Relaxed point defects in Ni4GeSi3 (P21/m)

Each is one defect in a periodic cell, named by the atoms that it adds and removes. Nearby atoms may have rearranged, and its site needn't be the most stable one. Unless it was free, the lattice is the bulk crystal's, which may come from another functional.

One interstitial P atom (Ge12Ni48PSi36), relaxed in r2SCAN with the lattice free:
97
Lattice="5.118 0 11.3752 15.417 0 11.3818 5.0867 10.2103 22.747" pbc="T T T"
Si 3.526 0.883 5.181
Ni 5.206 0.842 6.741
Ni 7.69 0.834 7.438
Ge 4.206 2.556 8.054
Si 6.066 0.835 9.042
Ni 5.132 2.555 10.32
Si 8.659 0.829 10.906
Si 3.485 4.277 10.94
Si 6.797 2.533 11.863
Ni 5.171 4.23 12.445
Ni 5.183 0.848 12.466
Ni 10.313 0.892 12.456
Ni 7.773 0.83 13.097
Ni 12.924 0.9 13.182
Si 9.335 2.564 13.72
Ge 16.383 0.847 14.718
Ge 11.217 0.856 14.744
Ge 6.077 4.252 14.705
Ni 7.72 2.573 15.29
Ni 12.868 2.539 15.353
Ni 10.21 2.56 16.008
Ni 5.061 5.934 16.005
Si 13.79 0.834 16.63
Si 8.641 4.255 16.6
Si 11.898 2.532 17.52
Si 6.759 2.62 17.451
Si 6.748 5.962 17.516
Ni 15.5 0.82 18.12
Ni 10.33 4.235 18.114
Ni 5.175 7.652 18.113
Ni 18.017 1.003 18.665
Ni 12.826 4.217 18.789
Ni 7.677 4.277 18.785
Ge 14.44 2.549 19.409
Ge 9.291 5.945 19.405
Si 16.367 1.17 20.339
Si 11.212 4.222 20.398
Si 16.361 4.272 20.402
Si 6.035 7.66 20.414
Ni 12.771 2.526 21.045
Ni 7.621 5.969 21.041
Ni 17.944 2.637 21.054
Ni 12.794 5.857 21.051
Ni 15.359 2.602 21.737
Ni 10.21 5.892 21.733
Ni 5.047 9.352 21.666
Si 13.753 4.217 22.318
Si 8.627 7.665 22.278
Si 18.92 1.056 22.404
Si 6.737 9.352 23.219
Si 17.041 2.575 23.261
Si 11.891 5.919 23.257
Ni 15.438 4.265 23.823
Ni 10.281 7.603 23.828
Ni 12.891 4.237 24.491
Ni 18.04 4.258 24.494
Ni 7.741 7.664 24.469
Ni 12.893 7.594 24.554
Si 19.615 2.563 25.136
Si 9.303 5.93 25.092
Si 14.466 5.931 25.133
Si 9.308 9.352 25.077
Ge 16.344 4.242 26.084
Ge 11.186 7.638 26.116
Ni 17.987 5.921 26.669
Ni 12.837 5.955 26.725
Ni 7.704 9.352 26.68
Ni 20.469 2.547 27.386
Ni 15.32 5.947 27.383
Ni 10.175 9.352 27.382
Si 18.909 4.239 27.978
Si 13.758 7.661 28.002
Si 17.026 5.874 28.83
Si 11.865 9.352 28.892
Ni 20.597 4.26 29.493
Ni 15.468 7.674 29.492
Ni 17.985 7.491 30.037
Ni 12.777 7.66 30.185
Ge 9.154 9.352 30.726
Ge 19.591 5.939 30.807
Ge 14.399 9.352 30.824
Ni 16.852 9.352 31.122
Si 16.335 7.324 31.711
Ni 12.728 9.352 32.415
P 18.053 9.352 32.924
Ni 20.518 5.939 33.073
Ni 15.345 9.352 33.127
Si 18.888 7.438 33.776
Si 22.182 5.961 34.616
Si 16.872 9.352 34.926
Ni 20.568 7.646 35.22
Si 19.568 9.352 36.479
Ge 21.47 7.647 37.465
Ni 17.957 9.352 38.092
Ni 20.454 9.352 38.767
Si 24.03 7.612 39.31
Si 22.21 9.352 40.194
